Relaxed structures: amorphous Al62Hf26Sr12 oxide

A learned potential made each cell by melting and quenching, and DFT then relaxed it at 0 K.

A cell of the glass, with its volume free (Al24Hf10O61Sr5), relaxed in r2SCAN+rVV10:
100
Lattice="10.7129 0 0 0 10.7129 0 0 0 10.7129" pbc="T T T"
O 10.467 2.409 0.058
Al 7.425 0.365 0.198
O 4.594 3.891 0.262
Al 9.716 9.586 0.325
Al 6.339 7.398 0.443
O 3.491 9.497 0.446
O 5.733 0.449 0.464
O 8.019 1.956 0.749
O 2.479 1.565 0.751
O 0.245 0.076 0.863
O 1.863 4.333 0.913
Al 9.362 6.609 0.947
Al 3.196 3.279 1.112
Sr 6.962 4.086 1.162
Al 4.935 9.886 1.3
O 7.688 6.62 1.375
O 10.071 8.152 1.352
O 8.459 10.29 1.424
O 10.327 5.27 1.538
O 5.798 8.443 1.859
Sr 1.677 8.567 1.926
Hf 9.585 1.479 1.994
Al 2.066 1.479 2.562
O 0.652 2.544 2.702
O 3.587 2.454 2.682
O 9.023 3.397 2.852
Al 10.657 4.213 2.927
O 4.856 10.396 3.024
O 6.337 3.136 3.335
O 1.761 0.021 3.43
Sr 8.822 8.886 3.365
O 2.125 6.765 3.518
Hf 5.191 1.567 3.723
Al 5.532 8.739 3.688
O 9.431 0.695 3.862
Al 7.804 3.686 4.084
O 4.984 7.191 4.209
O 0.07 5.177 4.418
Al 3.558 6.301 4.378
O 0.251 8.605 4.527
O 6.97 9.008 4.638
O 3.914 4.668 4.654
Al 1.093 10.119 4.92
O 8.114 5.17 4.97
O 6.506 0.896 5.134
O 3.792 1.704 5.194
Hf 0.945 6.858 5.173
Al 9.57 1.5 5.459
O 8.243 2.721 5.453
O 4.72 9.54 5.629
O 10.709 2.869 5.774
Al 3.805 3.42 5.785
O 2.864 6.981 6.008
O 2.426 9.772 6.026
Al 6.432 9.992 6.016
O 0.173 0.376 6.148
Al 3.895 0.304 6.312
Hf 9.554 4.509 6.286
Sr 6.138 5.786 6.259
O 5.401 3.395 6.512
Al 3.9 8.294 6.707
O 2.395 3.585 6.822
Hf 6.804 2.126 6.934
O 10.635 6.159 6.864
O 5.457 0.529 7.298
O 8.868 1.289 7.297
O 7.7 9.49 7.265
Hf 1.048 2.145 7.394
O 5.443 7.797 7.412
O 0.458 8.844 7.462
O 2.777 0.874 7.596
O 8.03 4.132 7.704
Al 1.836 9.992 7.752
O 7.933 6.767 7.928
Hf 9.521 10.121 7.952
O 10.408 3.378 8.307
Al 6.931 8.156 8.284
O 3.19 8.906 8.299
Al 2.553 4.352 8.416
O 4.127 4.988 8.43
O 0.69 0.435 8.816
Hf 0.305 7.251 8.758
O 6.802 2.143 8.984
O 1.361 5.459 9.004
Al 8.06 5.43 9.065
Hf 8.769 2.427 9.304
O 1.981 2.84 9.26
Sr 4.468 1.522 9.415
O 9.724 8.774 9.468
O 8.75 0.28 9.682
Al 4.804 5.358 9.946
O 9.715 6.222 9.922
O 6.523 5.714 9.984
Al 3.315 8.224 9.968
O 6.787 8.637 9.971
O 1.609 7.846 10.132
O 8.69 4.176 10.226
Al 1.072 1.272 10.416
Hf 0.292 4.391 10.409
O 4.466 6.992 10.573

A cell of the glass, with its volume free (Al24Hf10O60Sr4), relaxed in r2SCAN+rVV10:
98
Lattice="10.5332 0 0 0 10.5332 0 0 0 10.5332" pbc="T T T"
O 1.771 4.562 0.097
Hf 2.815 9.396 0.298
O 9.873 0.61 0.362
O 1.146 8.373 0.373
Al 0.919 1.414 0.544
O 6.712 2.651 0.458
O 8.972 8.525 0.481
O 2.527 0.784 0.603
O 6.787 10.275 0.97
Sr 3.642 3.02 1.255
O 5.787 7.655 1.334
Al 10.337 7.687 1.341
O 9.3 6.203 1.623
Hf 0.157 4.408 1.681
O 1.172 6.354 1.725
Al 5.471 5.989 1.771
O 0.934 2.504 1.906
Hf 8.673 10.058 1.87
Al 6.648 1.845 1.983
O 3.63 8.957 2.033
O 5.135 0.999 2.34
O 8.27 1.386 2.6
O 4.038 5.423 2.574
O 10.226 8.993 2.635
Hf 5.469 9.419 2.555
O 6.706 5.336 2.734
O 9.146 4.139 3.048
Al 8.346 5.716 2.989
O 7.499 9.208 3.294
O 1.326 4.365 3.42
Hf 2.358 6.037 3.38
O 1.601 0.371 3.625
O 6.326 2.687 3.673
O 3.597 2.682 3.946
Al 0.885 9.379 3.881
O 1.699 7.827 3.961
Hf 1.635 2.265 4.063
Al 4.936 1.558 4.219
Hf 8.331 2.675 4.269
O 8.535 6.803 4.317
O 5.558 7.905 4.324
O 4.873 10.316 4.405
O 10.205 2.21 4.809
Al 7.359 8.118 4.756
Sr 5.314 4.698 4.982
O 2.585 5.905 5.371
Al 4.592 8.935 5.37
O 0.353 9.126 5.574
O 8.002 4.268 5.694
O 7.921 1.447 5.752
Al 1.443 7.573 5.761
Al 8.711 5.994 5.969
O 3.054 8.567 6.049
O 5.223 1.627 6.099
O 1.762 2.143 6.144
O 10.453 6.525 6.106
O 7.902 9.318 6.127
O 7.084 6.831 6.22
Al 0.066 1.957 6.506
Al 9.611 9.421 6.71
Hf 6.673 0.592 6.929
Al 2.448 5.325 7.008
O 5.4 9.076 7.022
O 3.988 4.635 7.293
O 10.027 0.487 7.426
Al 8.137 3.845 7.474
O 1.872 7.053 7.587
Al 6.397 7.63 7.562
O 9.766 3.008 7.674
O 8.882 5.505 7.778
O 1.108 4.713 7.886
Al 10.525 6.405 7.944
Sr 3.237 1.709 7.99
O 9.72 8.238 8.045
Hf 3.452 8.326 8.04
O 7.584 2.166 8.249
O 5.003 6.789 8.305
O 6.602 4.292 8.433
O 2.596 9.868 8.748
O 5.557 0.953 8.842
Al 4.935 4.896 8.784
O 7.889 10.255 8.994
Hf 9.347 1.48 9.096
O 7.114 7.73 9.177
Al 6.122 2.644 9.339
Al 8.627 8.645 9.338
O 0.911 2.1 9.399
Al 0.631 3.903 9.351
O 4.462 3.295 9.496
O 0.086 6.286 9.723
O 4.862 9.104 9.814
Al 6.239 10.226 9.844
O 3.247 7.247 10.027
Sr 8.043 5.481 10.177
Al 5.227 7.37 10.153
O 9.713 3.658 10.426
O 5.416 5.593 10.524
Al 1.691 6.471 10.493

A cell of the glass, with its volume free (Al24Hf10O61Sr5), relaxed in r2SCAN+rVV10:
100
Lattice="10.7473 0 0 0 10.7473 0 0 0 10.7473" pbc="T T T"
O 8.62 1.834 0.049
O 4.269 4.434 0.089
O 8.885 5.447 0.168
O 1.42 5.674 0.208
O 6.136 8.769 0.247
Al 0.866 2.257 0.447
O 3.619 7.113 0.481
O 10.64 3.727 0.651
Al 3.106 5.482 0.728
O 4.351 0.792 0.797
Hf 8.537 3.682 0.947
Al 5.853 10.362 0.989
Hf 9.049 0.065 1.065
Sr 6.705 6.535 1.13
O 0.23 0.811 1.234
O 2.147 2.93 1.5
Al 3.239 10.091 1.5
Sr 5.297 2.899 1.582
O 1.788 8.888 1.553
O 7.182 0.341 1.938
Hf 0.805 4.747 2.35
O 9.663 9.13 2.275
O 7.165 4.25 2.363
O 4.772 9.627 2.376
O 2.798 5.321 2.454
O 0.159 6.53 2.469
O 2.384 0.362 2.703
Al 0.436 0.575 3.037
Al 2.634 2.069 2.976
O 9.573 3.923 2.978
O 8.11 6.667 3.081
O 9.371 0.921 3.168
Hf 0.793 8.252 3.222
O 5.117 6.93 3.351
Al 8.709 8.212 3.489
O 4.224 2.318 3.592
Al 8.205 5.026 3.578
Al 5.553 8.629 3.617
Al 3.505 6.338 3.733
O 7.282 9.226 3.722
Al 7.816 0.264 3.825
O 0.989 2.123 3.769
O 2.441 7.679 4.064
O 0.699 10.104 4.299
Al 10.354 3.066 4.377
O 0.695 4.493 4.526
O 6.96 1.595 4.68
O 9.936 8.056 4.791
O 3.324 4.987 4.943
Al 5.317 2.307 5.006
O 8.397 4.925 5.308
O 5.144 9.032 5.256
Sr 3.098 10.345 5.349
O 5.727 3.978 5.439
O 8.707 10.659 5.622
O 9.641 2.574 5.883
Al 1.861 4.582 5.86
O 4.168 1.673 6.139
Hf 10.507 9.703 6.101
Al 4.579 5.258 6.15
Al 8.176 1.489 6.271
Al 7.043 4.688 6.34
O 3.836 6.916 6.421
O 6.189 6.254 6.475
Al 5.301 7.827 6.487
O 1.527 8.813 6.63
O 1.34 5.944 6.802
Sr 9.81 6.323 6.767
O 1.852 3.114 6.923
Al 2.303 7.34 7.14
O 0.561 0.53 7.215
O 6.744 1.263 7.287
Al 3.595 2.473 7.568
O 4.11 4.329 7.593
O 9.526 8.666 7.612
Hf 10.721 2.622 7.791
O 7.09 3.975 7.942
O 5.398 8.724 7.957
O 8.976 1.642 8.104
Sr 7.416 9.835 8.117
O 3.126 0.782 8.473
O 10.372 4.401 8.634
Al 1.468 0.262 8.713
O 2.83 7.53 8.81
O 4.857 2.407 9.021
Hf 7.23 2.089 9.071
Hf 5.407 4.511 9.186
Al 10.076 8.775 9.273
O 0.921 1.816 9.497
O 5.802 6.39 9.538
O 0.886 9.574 9.526
Al 4.418 0.786 9.729
O 10.669 7.183 9.706
Hf 4.735 8.082 9.73
O 6.213 0.42 9.93
Al 10.51 5.389 10.135
O 8.915 9.678 10.182
O 3.443 9.608 10.443
O 6.82 3.613 10.479
Hf 1.796 7.905 10.488

A cell of the glass, with its volume free (Al24Hf10O60Sr4), relaxed in r2SCAN+rVV10:
98
Lattice="10.6317 0 0 0 10.6317 0 0 0 10.6317" pbc="T T T"
Al 6.696 1.247 0.002
Hf 10.01 2.576 0.182
Hf 4.713 7.565 0.254
O 0.799 8.054 0.364
O 1.36 1.79 0.462
O 0.946 4.144 0.688
O 9.984 0.528 0.757
Al 2.353 0.357 0.866
O 3.186 8.643 0.939
Hf 7.631 4.927 1.033
Al 4.897 2.573 1.42
O 9.493 6.069 1.364
Al 2.096 2.896 1.609
O 6.316 3.614 1.687
O 8.634 9.383 1.683
O 6.265 1.04 1.754
O 3.502 1.416 1.767
O 9.149 3.453 1.87
O 3.57 3.869 1.857
O 4.608 6.397 1.934
O 5.773 8.593 1.881
Al 6.945 9.916 1.911
Al 1.753 8.129 1.996
O 1.445 10.105 2.087
Al 10.194 10.069 2.228
O 1.707 6.195 2.319
Hf 0.014 4.852 2.492
Al 3.317 5.46 2.593
O 7.16 6.029 2.745
Al 5.832 7.173 2.943
O 0.176 8.407 3.033
O 1.084 3.118 3.094
Sr 7.568 2.051 3.65
O 10.344 0.414 3.7
O 2.626 8.503 3.662
O 7.095 10.162 3.687
Sr 4.428 10.526 3.783
Al 1.307 9.833 4.044
O 9.438 5.036 4.165
O 3.633 5.767 4.301
Al 7.863 6.098 4.331
O 8.802 7.534 4.638
O 6.314 7.629 4.579
Al 10.525 7.649 4.618
O 2.191 0.611 4.685
Hf 0.67 1.912 4.814
Al 7.607 8.898 4.767
Al 2.756 7.202 4.874
O 5.441 1.871 4.983
O 1.117 6.437 5.103
O 9.312 2.53 5.461
O 7.328 4.927 5.541
O 0.508 9.043 5.479
O 1.607 3.445 5.781
Al 8.984 4.23 5.795
Sr 4.156 3.96 5.856
O 8.571 9.559 6.096
O 3.362 8.085 6.205
Al 1.159 5.084 6.304
O 5.808 9.9 6.337
Al 5.573 1.081 6.526
O 0.094 0.878 6.678
O 10.158 5.028 6.847
Al 10.337 9.741 6.91
O 5.594 6.285 7.127
Hf 5.021 8.099 7.175
Al 6.799 4.987 7.327
O 7.142 1.106 7.373
Al 7.441 9.966 7.369
O 8.245 3.668 7.479
O 4.266 1.544 7.586
Hf 9.07 1.837 7.583
O 2.289 5.402 7.568
O 5.609 3.827 7.845
Sr 1.917 1.394 8.231
O 8.047 5.976 8.174
O 0.81 9.056 8.158
O 6.872 8.58 8.276
O 9.105 10.372 8.276
Al 9.389 4.789 8.521
Al 4.635 2.796 8.786
O 10.448 2.832 8.79
O 4.215 8.364 9.013
Al 7.511 7.244 9.182
O 3.059 3.333 9.325
O 0.075 5.809 9.356
Hf 1.998 4.988 9.483
Hf 2.158 8.548 9.481
O 8.275 1.591 9.935
O 8.931 7.961 9.925
O 2.505 10.423 9.867
O 8.688 4.238 10.111
O 3.072 6.433 10.202
O 5.293 2.198 10.29
Hf 8.835 9.985 10.265
O 6.572 6.499 10.511
Al 10.159 6.92 10.615
O 6.871 10.112 10.566
